Relaxed structures: amorphous Hf51Al26Ti23 oxide

A learned potential made each cell by melting and quenching, and DFT then relaxed it at 0 K.

A cell of the glass, with its volume free (Al10Hf18O67Ti8), relaxed in r2SCAN+rVV10:
103
Lattice="10.7239 0 0 0 10.7239 0 0 0 10.7239" pbc="T T T"
O 10.1 0 0.167
O 6.023 3.576 0.217
Hf 8.024 3.784 0.153
O 8.027 5.858 0.216
Ti 2.611 5.489 0.71
O 5.417 7.384 0.712
Ti 2.433 2.168 0.759
Hf 6.374 9.266 0.84
O 0.895 5.501 0.941
O 8.329 8.734 0.941
O 6.214 0.548 1.067
O 4.369 2.212 1.081
O 8.907 2.281 1.082
O 0.61 2.213 1.226
Al 9.74 9.726 1.568
Ti 5.155 3.948 1.895
O 4.405 9.472 1.853
O 0.36 8.751 2.031
Hf 7.221 6.382 2.073
O 3.205 4.223 2.166
O 7.272 4.254 2.204
O 2.635 0.882 2.26
O 5.213 5.747 2.411
O 2.701 6.747 2.422
Hf 0.376 6.863 2.372
Hf 4.645 0.71 2.536
Al 10.055 1.942 2.468
Ti 4.381 7.675 2.463
O 9.189 6.38 2.635
O 6.491 8.223 2.718
O 9.532 0.247 2.835
O 5.421 2.908 3.458
O 9.47 3.218 3.52
O 0.759 5.048 3.658
Al 1.994 0.818 3.869
Ti 2.558 5.132 3.893
O 0.484 1.618 4.071
O 5.487 10.585 4.116
Hf 7.587 3.584 4.177
O 7.284 6.276 4.161
O 4.52 7.984 4.291
O 10.618 7.39 4.41
O 7.579 1.639 4.534
Al 9.096 6.466 4.49
O 2.171 9.933 4.533
O 3.508 1.36 4.602
O 7.893 9.785 4.72
Hf 6.609 8.254 4.839
Hf 9.367 0.453 4.946
O 2.312 3.569 4.946
O 4.198 5.146 4.997
Hf 0.156 3.549 5.067
O 2.297 6.629 5.05
Hf 4.425 3.158 5.326
O 9.061 4.877 5.326
Al 6.684 0.333 5.514
Hf 1.297 8.361 5.501
Hf 4.012 10.204 5.637
O 6.438 4.037 5.841
O 10.366 9.691 5.936
Ti 4.006 6.823 5.984
O 8.405 7.456 5.986
O 9.776 2.135 6.104
O 5.404 1.448 6.274
O 5.821 6.866 6.256
O 5.798 9.542 6.275
O 3.164 8.52 6.472
O 7.937 0.516 6.811
Hf 7.436 5.624 6.851
O 0.464 4.096 7.025
Al 9.604 8.385 6.95
O 0.531 7.692 7.246
O 3.239 0.403 7.359
O 3.869 3.218 7.416
Al 4.508 1.61 7.746
Hf 8.62 1.997 7.84
O 8.389 4.027 7.792
O 3.693 6.297 7.801
O 9.199 6.359 8.134
Ti 10.196 4.75 8.343
O 9.193 9.109 8.504
Hf 2.96 4.576 8.624
O 6.659 6.313 8.634
O 10.198 1.212 8.814
O 1.178 5.52 8.908
O 1.288 9.603 8.988
Ti 3.014 10.406 9.073
Al 10.361 10.22 9.235
O 4.808 1.074 9.325
Hf 1.186 7.522 9.255
O 4.03 9.008 9.295
Hf 4.935 7.151 9.44
O 7.417 2.122 9.559
Hf 8.35 7.485 9.69
O 6.623 8.624 9.692
O 9.885 3.567 9.806
O 4.196 5.261 10.059
O 2.307 0.931 10.244
O 10.333 7.555 10.331
O 2.388 3.663 10.35
Al 5.853 1.803 10.521
O 2.725 7.17 10.486
Al 10.193 1.848 10.562

A cell of the glass, with its volume free (Al8Hf18O64Ti8), relaxed in r2SCAN+rVV10:
98
Lattice="10.5325 0 0 0 10.5325 0 0 0 10.5325" pbc="T T T"
O 4.663 6.845 0.127
Hf 2.388 9.595 0.092
Al 2.182 2.497 0.239
Ti 3.579 5.395 0.173
O 9.031 2.009 0.294
O 4.349 9.353 0.349
Hf 6.977 2.294 0.373
Hf 6.586 6.002 0.388
O 6.669 0.359 0.569
O 5.249 4.392 0.586
Al 9.844 6.165 0.661
O 6.651 8.139 0.952
O 8.333 5.646 1.369
O 9.271 9.348 1.388
Hf 10.221 0.798 1.478
O 0.992 2.379 1.59
O 3.461 2.389 1.588
O 2.997 5.351 1.841
O 2.572 8.157 1.82
O 1.673 10.465 1.81
Hf 4.602 7.925 1.985
O 6.477 2.943 2.239
O 0.211 5.965 2.187
Hf 7.492 9.718 2.179
O 5.747 6.062 2.389
O 8.377 1.005 2.524
Hf 4.597 3.826 2.487
O 9.192 3.513 2.592
O 5.475 9.674 2.668
Hf 2.241 1.613 3.118
Ti 9.061 5.299 3.193
Ti 1.523 5.463 3.428
Hf 1.49 9.058 3.433
Ti 7.963 2.584 3.519
O 0.342 0.552 3.577
O 8.075 6.88 3.646
O 2.446 3.868 3.688
O 4.246 2.054 3.933
O 10.266 8.218 3.901
O 3.101 10.313 3.859
O 4.68 7.533 4.087
Hf 5 0.151 4.244
O 7.624 9.45 4.177
O 2.199 6.87 4.319
O 4.92 4.519 4.351
O 7.791 4.452 4.408
Hf 6.276 6.098 4.37
O 6.629 1.404 4.478
O 10.479 4.975 4.514
Ti 8.835 8.308 4.953
O 8.982 2.039 5.099
O 1.922 1.95 5.168
Hf 3.52 3.265 5.429
O 1.316 9.568 5.415
Al 3.682 6.824 5.486
Hf 0.219 0.811 5.621
Ti 7.58 0.567 5.838
O 5.771 10.038 5.984
O 9.122 10.049 6.043
Hf 9.527 4.047 6.121
O 8.025 7.14 6.147
O 5.362 6.386 6.188
O 3.043 5.128 6.265
O 3.413 8.294 6.559
O 5.118 3.286 6.799
O 0.034 2.496 6.947
O 7.738 4.481 7.031
O 0.37 7.762 7.143
Ti 1.652 8.998 7.174
Al 4.861 9.11 7.171
O 7.366 1.638 7.274
O 10.491 5.125 7.399
O 1.156 0.27 7.511
O 3.006 2.447 7.626
Hf 6.902 6.422 7.632
Ti 6.659 3.216 7.907
Al 1.293 1.916 8.074
Hf 3.79 4.476 8.055
O 5.853 8.101 8.174
O 4.731 10.377 8.388
O 5.591 5.065 8.643
Hf 0.717 6.46 8.642
Al 4.119 1.422 8.797
O 2.638 5.928 9.004
O 2.02 8.505 8.98
O 5.588 2.266 9.328
O 8.081 9.435 9.313
O 7.744 6.532 9.408
O 0.756 2.635 9.541
O 7.863 3.564 9.472
Hf 6.169 9.335 9.797
O 2.787 1.014 9.885
Al 9.689 3.364 9.869
O 3.154 3.713 9.864
O 10.376 4.987 10.053
Al 9.555 9.145 10.149
O 10.286 7.521 10.169
O 0.31 10.334 10.26

A cell of the glass, with its volume free (Al8Hf18O64Ti8), relaxed in r2SCAN+rVV10:
98
Lattice="10.518 0 0 0 10.518 0 0 0 10.518" pbc="T T T"
Hf 7.333 4.713 0.18
O 5.393 0.461 0.328
Ti 7.042 1.198 0.412
O 1.513 3.075 0.469
O 0.52 7.276 0.536
Hf 2.742 7.066 0.632
Hf 3.049 1.49 0.736
O 4.134 3.169 0.653
Ti 6.012 9.086 0.677
Al 10.46 0.303 1.006
O 9.144 5.33 0.969
O 7.062 2.863 1.1
O 7.606 10.287 1.427
O 9.463 1.767 1.502
O 7.178 7.855 1.641
O 1.306 1.101 1.829
Al 0.489 2.709 1.797
O 4.241 6.337 1.839
O 2.221 8.742 1.893
O 10.068 9.433 1.916
Hf 4.768 4.362 2.209
O 6.756 5.222 2.159
Al 0.6 7.977 2.259
O 5.02 8.838 2.416
Al 8.441 8.91 2.382
O 3.653 0.659 2.487
O 1.587 6.416 2.524
O 9.534 7.342 2.889
Al 3.45 9.461 2.898
O 10.503 3.887 2.978
O 2.815 3.649 3.105
Hf 8.756 5.335 3.071
Hf 5.868 7.064 3.125
Ti 8.565 2.018 3.258
O 5.237 2.777 3.31
Hf 1.588 5.048 3.897
O 7.192 1.205 4.045
O 7.99 3.594 4.022
Hf 3.46 1.869 4.135
O 5.004 5.393 4.074
O 8.161 9.206 4.127
O 7.638 6.544 4.245
O 9.663 1.01 4.297
O 10.232 5.767 4.727
O 0.613 8.774 4.675
O 3.141 9.398 4.653
O 5.356 7.858 4.945
Hf 9.282 7.706 5.026
O 4.933 0.846 5.128
Hf 6.127 2.83 5.092
O 2.775 6.496 5.082
O 1.825 1.515 5.168
Hf 0.532 0.185 5.648
Hf 8.035 0.169 5.661
O 4.089 3.141 5.658
Ti 2.117 8.011 5.834
O 1.52 4.292 5.914
Hf 4.845 6.131 5.974
Hf 4.813 9.556 5.965
O 6.245 4.542 6.177
O 9.229 9.155 6.524
O 6.767 9.458 6.639
O 6.955 1.719 6.665
O 9.567 1.099 6.842
Al 2.932 3.733 6.805
Hf 0.042 5.346 6.769
O 8.785 6.564 6.783
O 9.081 3.928 6.9
O 0.84 7.204 6.856
O 3.615 8.253 7.048
O 1.466 9.832 7.198
O 3.84 5.156 7.449
O 6.256 6.821 7.381
Hf 7.51 5.128 7.549
O 4.801 10.446 7.885
Hf 7.709 8.153 7.976
Al 5.952 1.299 8.128
Ti 8.915 2.38 8.112
O 2.359 3.286 8.39
O 5.055 2.693 8.561
Ti 0.569 9.139 8.696
O 0.169 5.331 8.892
Ti 3.606 9.341 8.945
O 7.646 3.688 8.958
O 9.574 8.068 8.978
O 7.506 1.136 9.115
O 10.26 2.783 9.086
Hf 4.129 4.244 9.325
O 7.96 6.249 9.335
O 2.057 8.267 9.329
Al 1.172 3.926 9.511
O 6.827 8.881 9.588
O 2.899 0.257 9.753
O 0.121 10.423 9.837
Ti 9.801 6.483 10.042
O 2.512 5.342 10.14
O 5.528 5.29 10.215
O 4.335 8.364 10.34

A cell of the glass, with its volume free (Al10Hf18O67Ti8), relaxed in r2SCAN+rVV10:
103
Lattice="10.7044 0 0 0 10.7044 0 0 0 10.7044" pbc="T T T"
O 6.606 1.865 0.098
O 9.39 5.635 0.114
O 3.934 5.693 0.156
Al 0.254 4.947 0.311
O 9.259 1.478 0.579
O 2.441 8.338 0.743
Hf 1.59 2.331 0.804
Al 4.046 4.097 0.86
O 2.778 0.614 1.061
O 1.562 5.767 1.252
O 5.679 4.238 1.396
Ti 7.931 5.594 1.438
Al 9.391 8.704 1.421
O 5.167 10.133 1.625
O 0.172 3.69 1.682
O 7.868 9.65 1.748
Ti 6.446 2.698 1.803
O 8.12 3.817 2.021
Hf 5.977 8.29 2.04
O 2.847 3.625 2.093
O 9.218 7.116 2.179
O 4.762 2.039 2.311
O 0.18 8.979 2.327
O 6.814 6.553 2.416
Ti 3.953 0.329 2.497
O 0.862 1.513 2.536
Hf 9.587 2.267 2.457
Al 2.702 8.162 2.537
O 4.33 7.586 2.919
O 7.476 1.58 3.013
Ti 1.875 4.944 3.185
O 2.594 9.782 3.17
O 9.538 0.295 3.272
O 1.824 6.998 3.526
Al 7.826 10.584 3.571
O 0.046 5.329 3.676
Hf 10.534 7.384 3.744
Hf 0.751 10.577 3.681
O 3.701 5.166 3.857
O 6.595 9.296 3.857
Hf 4.018 3.063 4.084
O 5.956 3.358 4.305
O 4.009 0.904 4.384
O 9.508 3.004 4.427
O 1.829 3.517 4.454
Al 4.343 6.639 4.672
O 0.139 9.041 4.972
Hf 7.578 2.617 5.117
Ti 9.826 4.729 5.188
O 6.09 6.805 5.234
O 7.98 0.523 5.276
O 9.389 6.642 5.274
O 4.252 8.377 5.365
O 1.227 0.699 5.529
Al 6.006 8.792 5.463
O 8.097 4.552 5.856
O 3.713 2.714 6.053
O 3.364 6.258 6.268
Hf 1.507 2.707 6.389
Hf 7.684 6.619 6.425
Hf 4.029 0.703 6.495
O 0.385 4.652 6.494
O 7.509 8.635 6.462
O 5.714 10.335 6.464
O 1.436 7.728 6.845
Hf 0.803 9.693 6.77
O 2.852 9.793 6.932
O 7.164 2.126 6.988
Ti 3.499 7.991 7.018
Hf 7.688 10.616 7.184
O 10.574 2.128 7.381
Hf 1.649 5.865 7.596
O 9.598 9.753 7.581
O 2.526 1.512 7.84
O 2.454 4.049 7.813
O 5.185 7.94 8.028
O 6.941 5.794 8.078
O 5.024 1.648 8.215
O 9.181 6.96 8.341
Ti 3.644 2.845 8.6
Hf 6.724 2.753 8.835
O 3.21 6.792 8.78
O 8.346 1.089 8.896
Al 9.857 8.519 8.88
O 5.189 4.111 8.969
O 0.888 9.04 8.983
O 8.521 3.768 9.072
O 6.787 10.003 9.148
Hf 10.048 2.213 9.229
Al 8.394 5.602 9.29
Hf 5.359 6.23 9.335
Al 5.306 9.139 9.359
O 3.817 9.986 9.4
O 0.952 6.043 9.535
O 0.636 3.527 10.023
O 0.863 0.979 10.082
Hf 2.117 10.067 10.242
O 3.323 2.929 10.427
O 9.253 9.137 10.427
O 7.032 5.815 10.505
Ti 2.399 6.685 10.526
Hf 7.844 0.15 10.681
O 5.549 7.96 10.672

A cell of the glass, with its volume free (Al8Hf18O64Ti8), relaxed in r2SCAN+rVV10:
98
Lattice="10.5293 0 0 0 10.5293 0 0 0 10.5293" pbc="T T T"
O 8.002 9.904 0.129
Ti 6.698 8.553 0.207
O 2.411 0.093 0.308
O 5.156 9.612 0.484
O 9.229 2.108 0.642
O 3.885 4.465 0.659
Hf 0.602 1.219 0.849
O 8.969 5.365 0.828
O 6.732 4.337 0.894
O 1.979 5.973 0.971
Hf 5.245 2.923 1.139
Ti 3.797 6.318 1.11
Ti 3.533 9.326 1.137
O 9.869 8.062 1.347
Hf 0.17 6.146 1.648
O 7.011 7.537 1.676
Hf 8.529 3.649 1.91
O 6.94 2.175 2.126
O 10.295 0.039 2.24
O 10.501 4.125 2.344
O 3.705 7.827 2.351
O 1.547 1.815 2.728
O 4.149 2.499 2.74
Al 9.336 9.024 2.746
O 4.943 5.484 2.78
O 3.741 10.249 2.874
O 7.879 10.06 3.137
Hf 6.688 6.483 3.328
Al 1.138 3.438 3.417
O 7.873 4.783 3.539
O 0.512 6.553 3.539
Al 3.048 1.198 3.609
Ti 7.432 1.335 3.608
O 9.037 2.108 3.639
O 2.419 4.605 3.66
Al 4.099 8.81 3.931
O 8.322 7.803 4.073
O 5.722 8.154 4.097
O 10.451 9.124 4.132
Hf 0.118 0.692 4.189
Hf 4.37 4.042 4.214
O 6.217 2.73 4.475
Al 7.069 9.173 4.547
O 1.944 0.155 4.782
Hf 1.845 6.236 4.917
O 2.988 7.874 4.929
O 6.649 0.326 5.047
O 0.795 2.67 4.978
O 3.546 2.2 5.071
Al 7.312 4.038 5.097
O 5.984 5.3 5.181
O 4.242 9.991 5.505
Hf 9.586 8.469 5.817
O 9.715 0.094 5.949
Hf 5.153 1.304 5.912
O 3.38 4.87 5.89
O 0.711 5.19 6.2
O 7.498 8.774 6.236
O 8.366 3.606 6.313
Hf 2.486 9.37 6.334
O 0.965 7.864 6.48
O 5.494 3.218 6.739
Hf 1.558 3.394 6.721
O 9.078 6.867 6.976
Hf 5.039 5.302 7.105
O 1.559 0.333 7.552
O 3.961 6.928 7.6
O 10.503 2.623 7.674
Ti 7.573 7.873 7.816
Hf 10.064 0.582 7.871
O 4.904 0.893 7.877
O 6.683 6.243 7.93
Al 8.8 3.364 7.96
Hf 0.17 6.121 7.992
O 2.839 2.58 8.055
O 9.229 9.177 8.097
O 3.397 9.366 8.229
O 1.729 4.826 8.513
O 8.412 1.542 8.565
Hf 5.57 2.653 8.689
O 7.232 3.779 8.83
O 4.574 4.416 8.824
O 9.352 4.924 8.79
O 6.135 8.735 8.759
Hf 3.073 0.726 8.934
Ti 4.43 7.932 8.975
O 0.341 7.464 9.498
Ti 2.758 3.822 9.7
O 8.135 7.49 9.728
Hf 7.475 5.467 9.888
O 10.479 10.505 9.869
Ti 9.711 8.715 9.995
O 4.051 2.21 10.13
Al 8.014 1.131 10.268
O 6.389 1.736 10.338
O 5.415 6.773 10.35
O 1.498 2.756 10.44
O 3.214 7.881 10.453
